Relaxed structures: Im-3m W(111) on Fm-3m CaF2(111)

3 cells of W(111) on 4 of CaF2(111), with [11-2] along [10-1]; the film is strained by −0.8% and −0.8% in the plane and +0.8% along its normal. The learned potential PET-MAD placed the film on the substrate, for up to three pairs of terminations. DFT then relaxed up to 6 Å on each side of the interface, with the rest of the substrate held and the rest of the film rigid, and the same atoms of each slab alone.

The interface (Ca24F48W39), relaxed in r2SCAN+rVV10:
111
Lattice="7.6747 0 0 -3.8374 6.6465 0 0 0 43.2" pbc="T T F"
F 0.004 0.002 6.576
F 3.842 0.002 6.576
F -1.914 3.325 6.576
F 1.923 3.325 6.576
Ca 1.921 1.106 7.385
Ca 5.758 1.106 7.385
Ca 0.002 4.429 7.385
Ca 3.839 4.429 7.385
F 0.004 2.216 8.175
F 3.842 2.216 8.175
F -1.914 5.539 8.175
F 1.923 5.539 8.175
F 1.919 1.107 9.717
F 5.756 1.107 9.717
F 0 4.431 9.717
F 3.838 4.431 9.717
Ca -0.004 2.215 10.501
Ca 3.834 2.215 10.501
Ca -1.922 5.538 10.501
Ca 1.915 5.538 10.501
F 1.919 3.322 11.29
F 5.756 3.322 11.29
F 0 6.645 11.29
F 3.838 6.645 11.29
F 0 2.216 12.861
F 3.837 2.216 12.861
F -1.919 5.539 12.861
F 1.919 5.539 12.861
Ca 0 0 13.644
Ca 3.837 0 13.644
Ca -1.919 3.323 13.644
Ca 1.919 3.323 13.644
F 1.919 1.108 14.428
F 5.756 1.108 14.428
F 0 4.431 14.428
F 3.837 4.431 14.428
F 0 0 15.994
F 3.837 0 15.994
F -1.919 3.323 15.994
F 1.919 3.323 15.994
Ca 1.919 1.108 16.777
Ca 5.756 1.108 16.777
Ca 0 4.431 16.777
Ca 3.837 4.431 16.777
F 0 2.216 17.561
F 3.837 2.216 17.561
F -1.919 5.539 17.561
F 1.919 5.539 17.561
F 1.929 1.036 19.118
F 5.755 1.107 19.129
F -0.065 4.463 19.119
F 3.897 4.473 19.121
Ca 0.023 2.23 19.896
Ca 3.814 2.228 19.898
Ca -1.918 5.54 19.898
Ca 1.921 5.513 19.9
F 1.916 3.323 20.357
F -0.004 0.037 20.748
F 5.738 3.301 20.75
F 0.031 6.637 20.76
F 3.495 2.276 22.244
F 2.071 5.209 22.243
F 0.219 2.48 22.254
F -1.923 5.538 22.324
Ca 3.706 0.213 23.004
Ca -1.685 3.323 22.991
Ca 3.722 6.463 22.993
F 5.747 1.108 23.144
Ca 1.924 3.329 23.455
F 1.468 1.06 24.026
F 4.122 4.034 24.038
F 0.212 4.876 24.023
W 0.672 1.094 26.066
W 4.494 3.335 26.066
W 0.638 5.527 26.064
W 3.244 1.103 26.837
W -0.638 3.295 26.834
W 3.2 5.561 26.835
W 5.774 1.105 27.622
W 1.937 3.321 27.613
W -1.903 5.536 27.626
W 0.66 1.102 28.639
W 4.49 3.321 28.64
W 0.652 5.527 28.639
W 3.216 1.103 29.525
W -0.625 3.315 29.525
W 3.212 5.536 29.524
W 5.771 1.101 30.44
W 1.934 3.318 30.442
W -1.903 5.533 30.444
W 0.654 1.101 31.373
W 4.491 3.316 31.373
W 0.654 5.532 31.373
W 3.213 1.1 32.298
W -0.625 3.316 32.298
W 3.213 5.531 32.298
W 5.772 1.1 33.216
W 1.934 3.316 33.216
W -1.903 5.531 33.216
W 0.655 1.099 34.139
W 4.493 3.315 34.139
W 0.655 5.53 34.139
W 3.214 1.098 35.105
W -0.623 3.313 35.105
W 3.214 5.529 35.105
W 5.774 1.099 35.909
W 1.936 3.314 35.909
W -1.901 5.53 35.909
W 0.655 1.1 36.648
W 4.492 3.315 36.648
W 0.655 5.531 36.648

The strained slab of Im-3m W(111) alone (W39), relaxed in r2SCAN+rVV10:
39
Lattice="7.6747 0 0 -3.8374 6.6465 0 0 0 24" pbc="T T F"
W 0.669 1.117 6.729
W 4.507 3.332 6.729
W 0.669 5.548 6.729
W 3.229 1.119 7.471
W -0.608 3.335 7.471
W 3.229 5.55 7.471
W 5.788 1.12 8.208
W 1.951 3.336 8.208
W -1.887 5.551 8.208
W 0.669 1.116 9.236
W 4.506 3.331 9.236
W 0.669 5.547 9.236
W 3.228 1.117 10.132
W -0.61 3.333 10.132
W 3.228 5.548 10.132
W 5.786 1.117 11.057
W 1.949 3.333 11.057
W -1.889 5.548 11.057
W 0.668 1.115 11.996
W 4.506 3.331 11.996
W 0.668 5.546 11.996
W 3.227 1.115 12.921
W -0.61 3.331 12.921
W 3.227 5.546 12.921
W 5.786 1.115 13.839
W 1.949 3.33 13.839
W -1.889 5.546 13.839
W 0.67 1.114 14.763
W 4.507 3.33 14.763
W 0.67 5.545 14.763
W 3.229 1.113 15.729
W -0.609 3.328 15.729
W 3.229 5.543 15.729
W 5.788 1.114 16.532
W 1.951 3.329 16.532
W -1.887 5.545 16.532
W 0.669 1.115 17.271
W 4.506 3.33 17.271
W 0.669 5.545 17.271
